Relaxed structures: Fm-3m HfN(100) on Fm-3m TiN(100)

8 cells of HfN(100) on 9 of TiN(100), with [010] along [011]; the film is strained by −0.5% and −0.5% in the plane and +0.4% along its normal. The learned potential PET-MAD placed the film on the substrate, for up to three pairs of terminations. DFT then relaxed up to 6 Å on each side of the interface, with the rest of the substrate held and the rest of the film rigid, and the same atoms of each slab alone.

The interface (48 Hf, 102 N and 54 Ti atoms), relaxed in r2SCAN+rVV10:
204
Lattice="8.9787 0 0 0 8.9787 0 0 0 38.4" pbc="T T F"
N 0.001 0 6.822
N 2.994 0 6.822
N 5.987 0 6.822
N 0.001 2.993 6.822
N 2.994 2.993 6.822
N 5.987 2.993 6.822
N 0.001 5.985 6.822
N 2.994 5.985 6.822
N 5.987 5.985 6.822
Ti 1.496 1.494 7.004
Ti 4.489 1.494 7.004
Ti 7.482 1.494 7.004
Ti 1.496 4.487 7.004
Ti 4.489 4.487 7.004
Ti 7.482 4.487 7.004
Ti 1.496 7.48 7.004
Ti 4.489 7.48 7.004
Ti 7.482 7.48 7.004
N 1.496 1.495 8.985
N 4.489 1.495 8.985
N 7.482 1.495 8.985
Ti 2.991 2.991 9.005
Ti 5.984 2.991 9.005
Ti 8.976 2.991 9.005
N 1.496 4.488 8.985
N 4.489 4.488 8.985
N 7.482 4.488 8.985
Ti 2.991 5.984 9.005
Ti 5.984 5.984 9.005
Ti 8.976 5.984 9.005
N 1.496 7.481 8.985
N 4.489 7.481 8.985
N 7.482 7.481 8.985
Ti 2.991 8.977 9.005
Ti 5.984 8.977 9.005
Ti 8.976 8.977 9.005
Ti 1.494 1.496 11.085
Ti 4.487 1.496 11.085
Ti 7.48 1.496 11.085
N -0.001 2.992 11.114
N 2.992 2.992 11.114
N 5.985 2.992 11.114
Ti 1.494 4.489 11.085
Ti 4.487 4.489 11.085
Ti 7.48 4.489 11.085
N -0.001 5.984 11.114
N 2.992 5.984 11.114
N 5.985 5.984 11.114
Ti 1.494 7.482 11.085
Ti 4.487 7.482 11.085
Ti 7.48 7.482 11.085
N -0.001 8.977 11.114
N 2.992 8.977 11.114
N 5.985 8.977 11.114
Ti 0 0.001 13.214
Ti 2.99 0.001 13.214
Ti 5.984 0.002 13.226
N 1.495 1.496 13.173
N 4.493 1.496 13.188
N 7.475 1.496 13.188
Ti 0 2.991 13.214
Ti 2.99 2.991 13.214
Ti 5.984 2.99 13.226
N 1.495 4.494 13.188
N 4.487 4.488 13.183
N 7.481 4.488 13.183
Ti 0.001 5.985 13.226
Ti 2.989 5.985 13.226
Ti 5.984 5.985 13.218
N 1.495 7.476 13.188
N 4.487 7.482 13.183
N 7.481 7.482 13.183
Ti 1.494 1.496 15.273
Ti 4.485 1.496 15.284
Ti 7.482 1.496 15.284
N 2.993 2.994 15.303
N 5.984 2.996 15.319
N 8.975 2.994 15.303
Ti 1.494 4.487 15.284
Ti 4.51 4.512 15.284
Ti 7.458 4.512 15.284
N 2.994 5.985 15.319
N 5.984 5.985 15.344
N 8.973 5.985 15.319
Ti 1.494 7.484 15.284
Ti 4.511 7.459 15.284
Ti 7.457 7.459 15.284
N 2.993 8.976 15.303
N 5.984 8.975 15.319
N 8.975 8.976 15.303
Ti 5.984 0.004 17.295
Ti 2.992 2.993 17.274
Ti 5.984 2.987 17.295
Ti 8.976 2.993 17.275
Ti 0.003 5.985 17.295
Ti 2.986 5.985 17.295
Ti 2.991 8.977 17.274
Ti 8.976 8.977 17.274
N 1.494 1.496 17.363
Ti 5.984 5.985 17.388
N 4.494 4.495 17.469
N 7.474 4.495 17.469
N 4.494 7.475 17.468
N 7.474 7.475 17.469
N 4.431 1.496 17.655
N 7.537 1.496 17.655
N 1.494 4.433 17.655
N 1.494 7.538 17.655
Hf 3.782 1.494 19.891
Hf 8.188 1.494 19.892
Hf 1.496 3.78 19.892
Hf 1.496 8.187 19.89
N 5.985 5.984 20.124
N 1.496 1.494 20.232
N 3.743 3.741 20.236
N 8.228 3.741 20.236
Hf 5.985 3.767 20.23
Hf 3.768 5.983 20.23
Hf 8.202 5.983 20.23
N 3.743 8.226 20.236
Hf 5.985 8.2 20.229
N 8.228 8.226 20.236
N 5.985 1.494 20.279
N 1.496 5.984 20.28
N 3.748 1.494 22.319
N 8.222 1.494 22.318
N 1.496 3.747 22.318
N 1.496 8.22 22.319
Hf 1.496 1.494 22.38
N 5.985 3.739 22.358
N 3.741 5.984 22.358
N 8.229 5.984 22.358
N 5.985 8.228 22.357
Hf 5.985 1.494 22.456
Hf 3.688 3.687 22.461
Hf 8.282 3.687 22.461
Hf 1.496 5.984 22.456
Hf 5.985 5.984 22.509
Hf 3.688 8.28 22.46
Hf 8.282 8.28 22.46
Hf 5.986 3.744 24.648
Hf 3.747 5.984 24.648
Hf 8.225 5.984 24.648
Hf 5.986 8.223 24.648
N 1.496 1.494 24.745
Hf 3.738 1.494 24.68
Hf 8.233 1.494 24.68
Hf 1.496 3.736 24.68
Hf 1.496 8.231 24.68
N 5.985 1.494 24.762
N 3.739 3.737 24.761
N 8.232 3.737 24.761
N 1.496 5.984 24.763
N 5.985 5.984 24.77
N 3.739 8.23 24.761
N 8.232 8.23 24.761
Hf 1.497 1.494 26.962
N 3.741 1.494 26.962
Hf 5.986 1.494 26.962
N 8.231 1.494 26.962
N 1.497 3.739 26.962
Hf 3.741 3.739 26.962
N 5.986 3.739 26.962
Hf 8.231 3.739 26.962
Hf 1.497 5.984 26.962
N 3.741 5.984 26.962
Hf 5.986 5.984 26.962
N 8.231 5.984 26.962
N 1.497 8.228 26.962
Hf 3.741 8.228 26.962
N 5.986 8.228 26.962
Hf 8.231 8.228 26.962
N 1.498 1.494 29.235
Hf 3.742 1.494 29.217
N 5.988 1.494 29.235
Hf 8.231 1.494 29.217
Hf 1.497 3.738 29.217
N 3.743 3.738 29.235
Hf 5.987 3.738 29.217
N 8.232 3.738 29.235
N 1.498 5.983 29.235
Hf 3.742 5.983 29.217
N 5.988 5.983 29.235
Hf 8.231 5.983 29.217
Hf 1.497 8.228 29.217
N 3.743 8.228 29.235
Hf 5.987 8.228 29.217
N 8.232 8.228 29.235
Hf 1.5 1.495 31.379
Hf 5.989 1.495 31.379
Hf 3.744 3.739 31.379
Hf 8.234 3.739 31.379
Hf 1.5 5.984 31.379
Hf 5.989 5.984 31.379
Hf 3.744 8.229 31.379
Hf 8.234 8.229 31.379
N 3.744 1.494 31.586
N 8.234 1.494 31.586
N 1.5 3.739 31.586
N 5.989 3.739 31.586
N 3.744 5.984 31.586
N 8.234 5.984 31.586
N 1.5 8.228 31.586
N 5.989 8.228 31.586

The strained slab of Fm-3m HfN(100) alone (48 Hf and 48 N atoms), relaxed in r2SCAN+rVV10:
96
Lattice="8.9787 0 0 0 8.9787 0 0 0 25.6" pbc="T T F"
N 1.497 1.495 7.111
N 5.986 1.495 7.111
N 3.742 3.739 7.111
N 8.231 3.739 7.111
N 1.497 5.984 7.111
N 5.986 5.984 7.111
N 3.742 8.229 7.111
N 8.231 8.229 7.111
Hf 3.741 1.495 7.285
Hf 8.231 1.495 7.285
Hf 1.497 3.739 7.285
Hf 5.986 3.739 7.285
Hf 3.741 5.984 7.285
Hf 8.231 5.984 7.285
Hf 1.497 8.229 7.285
Hf 5.986 8.229 7.285
N 3.742 1.495 9.376
N 8.231 1.495 9.376
N 1.497 3.74 9.376
N 5.986 3.74 9.375
N 3.742 5.984 9.376
N 8.231 5.984 9.375
N 1.497 8.229 9.376
N 5.986 8.229 9.375
Hf 1.497 1.495 9.486
Hf 5.986 1.495 9.486
Hf 3.742 3.74 9.486
Hf 8.231 3.74 9.486
Hf 1.497 5.984 9.486
Hf 5.986 5.984 9.486
Hf 3.742 8.229 9.486
Hf 8.231 8.229 9.486
Hf 3.742 1.496 11.623
Hf 8.232 1.496 11.623
Hf 1.498 3.74 11.623
Hf 5.987 3.74 11.623
Hf 3.742 5.985 11.623
Hf 8.232 5.985 11.623
Hf 1.498 8.23 11.623
Hf 5.987 8.23 11.623
N 1.498 1.496 11.745
N 5.987 1.496 11.745
N 3.742 3.74 11.745
N 8.232 3.74 11.745
N 1.498 5.985 11.745
N 5.987 5.985 11.745
N 3.742 8.23 11.745
N 8.232 8.23 11.745
Hf 1.498 1.496 13.926
N 3.743 1.496 13.926
Hf 5.987 1.496 13.926
N 8.232 1.496 13.926
N 1.498 3.741 13.926
Hf 3.743 3.741 13.926
N 5.987 3.741 13.926
Hf 8.232 3.741 13.926
Hf 1.498 5.985 13.926
N 3.743 5.985 13.926
Hf 5.987 5.985 13.926
N 8.232 5.985 13.926
N 1.498 8.23 13.926
Hf 3.743 8.23 13.926
N 5.987 8.23 13.926
Hf 8.232 8.23 13.926
N 1.5 1.496 16.199
Hf 3.743 1.496 16.181
N 5.989 1.496 16.199
Hf 8.233 1.496 16.181
Hf 1.499 3.74 16.181
N 3.744 3.74 16.199
Hf 5.988 3.74 16.181
N 8.234 3.74 16.199
N 1.5 5.985 16.199
Hf 3.743 5.985 16.181
N 5.989 5.985 16.199
Hf 8.233 5.985 16.181
Hf 1.499 8.23 16.181
N 3.744 8.229 16.199
Hf 5.988 8.23 16.181
N 8.234 8.229 16.199
Hf 1.501 1.496 18.343
Hf 5.99 1.496 18.343
Hf 3.746 3.741 18.343
Hf 8.235 3.741 18.343
Hf 1.501 5.986 18.343
Hf 5.99 5.986 18.343
Hf 3.746 8.23 18.343
Hf 8.235 8.23 18.343
N 3.745 1.496 18.55
N 8.235 1.496 18.55
N 1.501 3.741 18.55
N 5.99 3.741 18.55
N 3.745 5.986 18.55
N 8.235 5.986 18.55
N 1.501 8.23 18.55
N 5.99 8.23 18.55
